Relaxed structures from a DFT study of CoCp(CO)2 adsorbed on bare Ge(100), with buckled dimers (p(2×2))

They can include metastable forms and reference structures, such as a clean host or a free molecule. Learned potentials proposed many of the starting structures, and made any amorphous part.

A slab (C7CoGe56H21O2), relaxed in r2SCAN+rVV10 with the first 32 atoms held:
87
Lattice="11.3135 0 0 0 11.3135 0 0 0 31" pbc="T T F"
H 3.683 0.842 5.007
H 9.322 0.855 5
H 4.815 1.974 5.007
H 10.459 1.992 5
H 0.855 3.665 5
H 6.498 3.683 5.007
H 1.992 4.802 5
H 7.63 4.815 5.007
H 3.665 6.511 5
H 9.34 6.498 5.007
H 4.802 7.649 5
H 10.472 7.63 5.007
H 0.842 9.34 5.007
H 6.511 9.322 5
H 1.974 10.472 5.007
H 7.649 10.459 5
Ge 2.828 0 5.938
Ge 8.485 0 5.938
Ge 0 2.828 5.938
Ge 5.657 2.828 5.938
Ge 2.828 5.657 5.938
Ge 8.485 5.657 5.938
Ge 0 8.485 5.938
Ge 5.657 8.485 5.938
Ge 1.414 1.414 7.353
Ge 7.071 1.414 7.353
Ge 4.243 4.243 7.353
Ge 9.899 4.243 7.353
Ge 1.414 7.071 7.353
Ge 7.071 7.071 7.353
Ge 4.243 9.899 7.353
Ge 9.899 9.899 7.353
Ge 11.306 0.006 8.757
Ge 8.524 2.789 8.76
Ge 2.796 2.861 8.759
Ge 0.008 5.648 8.761
Ge 5.651 5.664 8.757
Ge 2.868 8.446 8.76
Ge 8.436 8.534 8.759
Ge 5.666 11.305 8.765
Ge 4.225 1.432 10.099
Ge 7.082 4.217 10.088
Ge 9.873 7.097 10.075
Ge 1.439 9.888 10.088
Ge 9.916 1.386 10.249
Ge 1.403 4.254 10.249
Ge 4.271 7.055 10.249
Ge 7.051 9.92 10.272
Ge 5.692 2.797 11.479
Ge 8.488 5.655 11.461
Ge 0.001 8.482 11.461
Ge 2.86 11.278 11.479
Ge 8.487 0.014 11.724
Ge 11.308 2.829 11.696
Ge 2.827 5.663 11.695
Ge 5.643 8.483 11.724
Ge 1.487 1.37 13.03
Ge 4.287 4.171 13.029
Ge 9.759 4.213 13.047
Ge 1.444 7.212 13.048
Ge 7.067 1.526 13.065
Ge 7.233 7.118 13.053
Ge 9.852 9.737 13.053
Ge 4.13 9.903 13.064
Ge 6.436 4.965 13.842
Ge 10.622 6.349 13.842
Ge 0.692 10.534 13.842
Ge 3.479 2.179 14.22
Ge 5.226 0.431 14.275
Ge 8.073 3.236 14.632
Ge 2.421 8.897 14.633
Ge 8.927 8.044 14.671
C 3.409 2.249 16.213
H 2.426 0.182 16.505
H 5.478 3.229 16.507
H 2.669 2.99 16.558
Co 5.254 0.401 16.669
C 7.002 0.42 16.737
C 5.235 9.966 16.743
O 8.147 0.406 16.758
C 3.219 0.86 16.795
C 4.798 2.437 16.796
O 5.248 8.822 16.769
C 3.862 0.793 18.076
C 4.864 1.793 18.076
H 3.661 0.083 18.864
H 5.573 1.993 18.865

A slab (C7CoGe56H21O2), relaxed in r2SCAN+rVV10 with the first 32 atoms held:
87
Lattice="11.3135 0 0 0 11.3135 0 0 0 31" pbc="T T F"
H 3.683 0.842 5.007
H 9.322 0.855 5
H 4.815 1.974 5.007
H 10.459 1.992 5
H 0.855 3.665 5
H 6.498 3.683 5.007
H 1.992 4.802 5
H 7.63 4.815 5.007
H 3.665 6.511 5
H 9.34 6.498 5.007
H 4.802 7.649 5
H 10.472 7.63 5.007
H 0.842 9.34 5.007
H 6.511 9.322 5
H 1.974 10.472 5.007
H 7.649 10.459 5
Ge 2.828 0 5.938
Ge 8.485 0 5.938
Ge 0 2.828 5.938
Ge 5.657 2.828 5.938
Ge 2.828 5.657 5.938
Ge 8.485 5.657 5.938
Ge 0 8.485 5.938
Ge 5.657 8.485 5.938
Ge 1.414 1.414 7.353
Ge 7.071 1.414 7.353
Ge 4.243 4.243 7.353
Ge 9.899 4.243 7.353
Ge 1.414 7.071 7.353
Ge 7.071 7.071 7.353
Ge 4.243 9.899 7.353
Ge 9.899 9.899 7.353
Ge 11.3 0.004 8.759
Ge 8.524 2.784 8.761
Ge 2.79 2.867 8.754
Ge 0.012 5.645 8.758
Ge 5.652 5.67 8.759
Ge 2.873 8.446 8.762
Ge 8.438 8.532 8.759
Ge 5.668 11.302 8.764
Ge 4.222 1.435 10.081
Ge 7.085 4.22 10.083
Ge 9.877 7.093 10.069
Ge 1.437 9.885 10.084
Ge 9.905 1.377 10.261
Ge 1.402 4.255 10.252
Ge 4.279 7.065 10.261
Ge 7.052 9.917 10.275
Ge 5.669 2.814 11.465
Ge 8.495 5.652 11.456
Ge 0.004 8.475 11.457
Ge 2.843 11.302 11.464
Ge 0.012 2.795 11.689
Ge 2.861 5.644 11.689
Ge 5.662 8.496 11.751
Ge 8.473 11.308 11.752
Ge 1.574 1.438 13.043
Ge 4.218 4.082 13.044
Ge 9.768 4.176 13.012
Ge 1.481 7.202 13.013
Ge 7.035 1.558 13.06
Ge 7.245 7.08 13.068
Ge 9.888 9.725 13.07
Ge 4.097 9.935 13.06
Ge 6.363 4.938 13.834
Ge 10.689 6.281 13.786
Ge 0.719 10.606 13.831
Ge 4.99 0.665 14.181
H 6.92 9.959 14.464
Ge 8.07 3.257 14.608
Ge 9.028 7.94 14.649
Ge 2.401 8.901 14.61
Ge 3.192 2.464 14.667
C 6.884 10.048 15.537
H 8.353 0.359 15.96
H 5.282 8.604 16.106
C 7.644 10.947 16.33
C 6.025 9.329 16.409
Co 5.638 0.032 16.617
C 5.714 1.745 16.924
C 3.927 11.261 16.934
O 5.754 2.848 17.212
O 2.825 11.215 17.228
C 7.315 10.716 17.71
C 6.322 9.722 17.759
H 5.83 9.349 18.643
H 7.729 11.25 18.551

A slab (C7CoGe56H21O2), relaxed in r2SCAN+rVV10 with the first 32 atoms held:
87
Lattice="11.3135 0 0 0 11.3135 0 0 0 31" pbc="T T F"
H 3.683 0.842 5.007
H 9.322 0.855 5
H 4.815 1.974 5.007
H 10.459 1.992 5
H 0.855 3.665 5
H 6.498 3.683 5.007
H 1.992 4.802 5
H 7.63 4.815 5.007
H 3.665 6.511 5
H 9.34 6.498 5.007
H 4.802 7.649 5
H 10.472 7.63 5.007
H 0.842 9.34 5.007
H 6.511 9.322 5
H 1.974 10.472 5.007
H 7.649 10.459 5
Ge 2.828 0 5.938
Ge 8.485 0 5.938
Ge 0 2.828 5.938
Ge 5.657 2.828 5.938
Ge 2.828 5.657 5.938
Ge 8.485 5.657 5.938
Ge 0 8.485 5.938
Ge 5.657 8.485 5.938
Ge 1.414 1.414 7.353
Ge 7.071 1.414 7.353
Ge 4.243 4.243 7.353
Ge 9.899 4.243 7.353
Ge 1.414 7.071 7.353
Ge 7.071 7.071 7.353
Ge 4.243 9.899 7.353
Ge 9.899 9.899 7.353
Ge 11.302 0.011 8.759
Ge 8.524 2.79 8.754
Ge 2.79 2.872 8.761
Ge 0.014 5.651 8.76
Ge 5.647 5.667 8.765
Ge 2.877 8.437 8.759
Ge 8.441 8.523 8.762
Ge 5.663 11.299 8.76
Ge 4.229 1.435 10.084
Ge 7.093 4.221 10.082
Ge 9.877 7.084 10.085
Ge 1.438 9.876 10.07
Ge 9.913 1.4 10.252
Ge 1.409 4.277 10.261
Ge 4.262 7.051 10.275
Ge 7.035 9.903 10.262
Ge 2.821 0.002 11.458
Ge 5.647 2.841 11.465
Ge 8.471 5.667 11.467
Ge 11.311 8.493 11.457
Ge 8.454 0.009 11.689
Ge 11.304 2.858 11.689
Ge 2.842 5.659 11.752
Ge 5.653 8.47 11.753
Ge 1.548 1.477 13.014
Ge 7.096 1.57 13.042
Ge 9.742 4.215 13.043
Ge 9.835 9.765 13.014
Ge 4.28 4.094 13.062
Ge 7.216 7.032 13.066
Ge 1.425 7.241 13.069
Ge 4.071 9.884 13.071
Ge 4.951 0.714 13.834
Ge 10.596 6.36 13.834
Ge 0.628 10.684 13.789
Ge 6.325 4.984 14.183
H 4.313 6.923 14.499
Ge 3.246 2.397 14.611
Ge 8.915 8.068 14.611
Ge 8.125 3.185 14.664
Ge 2.288 9.022 14.651
C 4.399 6.865 15.572
H 6.015 8.333 16.029
H 2.963 5.244 16.105
C 3.682 5.985 16.424
C 5.292 7.613 16.383
Co 5.7 5.604 16.63
C 5.626 3.891 16.933
C 7.414 5.69 16.926
O 5.584 2.786 17.219
O 8.52 5.738 17.208
C 4.071 6.256 17.781
C 5.059 7.255 17.755
H 5.59 7.654 18.606
H 3.699 5.744 18.654

A slab (C7CoGe56H21O2), relaxed in r2SCAN+rVV10 with the first 32 atoms held:
87
Lattice="11.3135 0 0 0 11.3135 0 0 0 31" pbc="T T F"
H 3.683 0.842 5.007
H 9.322 0.855 5
H 4.815 1.974 5.007
H 10.459 1.992 5
H 0.855 3.665 5
H 6.498 3.683 5.007
H 1.992 4.802 5
H 7.63 4.815 5.007
H 3.665 6.511 5
H 9.34 6.498 5.007
H 4.802 7.649 5
H 10.472 7.63 5.007
H 0.842 9.34 5.007
H 6.511 9.322 5
H 1.974 10.472 5.007
H 7.649 10.459 5
Ge 2.828 0 5.938
Ge 8.485 0 5.938
Ge 0 2.828 5.938
Ge 5.657 2.828 5.938
Ge 2.828 5.657 5.938
Ge 8.485 5.657 5.938
Ge 0 8.485 5.938
Ge 5.657 8.485 5.938
Ge 1.414 1.414 7.353
Ge 7.071 1.414 7.353
Ge 4.243 4.243 7.353
Ge 9.899 4.243 7.353
Ge 1.414 7.071 7.353
Ge 7.071 7.071 7.353
Ge 4.243 9.899 7.353
Ge 9.899 9.899 7.353
Ge 11.306 0.01 8.759
Ge 8.525 2.792 8.758
Ge 2.78 2.876 8.762
Ge 0.011 5.644 8.763
Ge 5.649 5.664 8.757
Ge 2.863 8.447 8.758
Ge 8.453 8.517 8.76
Ge 5.663 11.307 8.762
Ge 4.213 1.438 10.084
Ge 7.096 4.231 10.088
Ge 9.888 7.084 10.093
Ge 1.424 9.875 10.09
Ge 4.25 7.042 10.244
Ge 7.06 9.915 10.246
Ge 9.93 1.409 10.25
Ge 1.393 4.261 10.275
Ge 5.662 2.827 11.465
Ge 8.523 5.626 11.477
Ge 0.027 8.452 11.477
Ge 2.824 11.31 11.474
Ge 8.488 0.015 11.687
Ge 11.306 2.828 11.741
Ge 2.828 5.665 11.727
Ge 5.639 8.491 11.679
Ge 7.102 1.55 13.048
Ge 7.138 7.036 12.994
Ge 9.939 9.827 13.003
Ge 1.579 1.456 13.073
Ge 4.195 4.077 13.057
Ge 9.766 4.234 13.082
Ge 1.432 7.208 13.066
Ge 4.098 9.857 13.051
Ge 4.965 0.682 13.832
Ge 6.344 4.888 13.841
Ge 0.769 10.616 13.872
Ge 10.807 6.178 14.198
Ge 9.052 7.914 14.269
Ge 8.068 3.232 14.649
Ge 3.284 2.378 14.679
Ge 2.431 8.883 14.666
H 6.415 7.506 15.954
C 10.661 6.435 16.28
Co 9.199 7.727 16.639
C 10.271 9.057 16.61
O 10.944 9.994 16.639
H 7.748 5.293 16.752
C 7.109 7.446 16.778
O 0.021 5.913 17.099
C 7.817 6.276 17.194
C 7.469 8.513 17.633
H 7.124 9.532 17.557
C 8.616 6.633 18.319
C 8.414 8.011 18.578
H 9.3 5.983 18.84
H 8.909 8.587 19.344

A slab (C7CoGe56H21O2), relaxed in r2SCAN+rVV10 with the first 32 atoms held:
87
Lattice="11.3135 0 0 0 11.3135 0 0 0 31" pbc="T T F"
H 3.683 0.842 5.007
H 9.322 0.855 5
H 4.815 1.974 5.007
H 10.459 1.992 5
H 0.855 3.665 5
H 6.498 3.683 5.007
H 1.992 4.802 5
H 7.63 4.815 5.007
H 3.665 6.511 5
H 9.34 6.498 5.007
H 4.802 7.649 5
H 10.472 7.63 5.007
H 0.842 9.34 5.007
H 6.511 9.322 5
H 1.974 10.472 5.007
H 7.649 10.459 5
Ge 2.828 0 5.938
Ge 8.485 0 5.938
Ge 0 2.828 5.938
Ge 5.657 2.828 5.938
Ge 2.828 5.657 5.938
Ge 8.485 5.657 5.938
Ge 0 8.485 5.938
Ge 5.657 8.485 5.938
Ge 1.414 1.414 7.353
Ge 7.071 1.414 7.353
Ge 4.243 4.243 7.353
Ge 9.899 4.243 7.353
Ge 1.414 7.071 7.353
Ge 7.071 7.071 7.353
Ge 4.243 9.899 7.353
Ge 9.899 9.899 7.353
Ge 11.304 0.008 8.759
Ge 8.526 2.784 8.758
Ge 2.787 2.875 8.762
Ge 0.015 5.65 8.757
Ge 5.649 5.664 8.762
Ge 2.873 8.437 8.759
Ge 8.44 8.529 8.761
Ge 5.662 11.308 8.761
Ge 4.227 1.445 10.088
Ge 7.09 4.215 10.082
Ge 9.884 7.092 10.074
Ge 1.436 9.875 10.075
Ge 9.92 1.394 10.258
Ge 1.402 4.274 10.264
Ge 4.263 7.047 10.265
Ge 7.043 9.92 10.259
Ge 8.488 5.66 11.445
Ge 2.825 0.001 11.455
Ge 5.641 2.848 11.486
Ge 11.307 8.493 11.467
Ge 8.467 0.012 11.711
Ge 11.308 2.846 11.704
Ge 2.834 5.662 11.741
Ge 5.654 8.482 11.721
Ge 1.556 1.456 13.03
Ge 9.744 4.219 13.046
Ge 7.23 7.068 13.009
Ge 9.838 9.753 13.048
Ge 7.112 1.588 13.062
Ge 4.226 4.099 13.083
Ge 1.444 7.241 13.066
Ge 4.09 9.883 13.051
Ge 4.972 0.708 13.823
Ge 10.612 6.362 13.823
Ge 0.65 10.654 13.817
Ge 6.323 5.003 14.007
Ge 3.264 2.365 14.644
Ge 8.904 8.032 14.629
Ge 2.341 8.997 14.644
Ge 8.085 3.255 14.688
H 4.864 7.66 15.461
C 4.822 6.707 15.967
H 2.628 6.407 16.237
C 5.956 5.869 16.269
H 6.989 6.197 16.272
C 3.632 6.038 16.381
C 4.009 4.845 17.034
C 5.434 4.759 17.017
H 6.024 3.967 17.453
H 3.344 4.126 17.482
Co 4.884 6.491 17.998
C 4.691 8.152 18.42
O 4.564 9.257 18.697
C 5.215 6.033 19.626
O 5.432 5.73 20.711
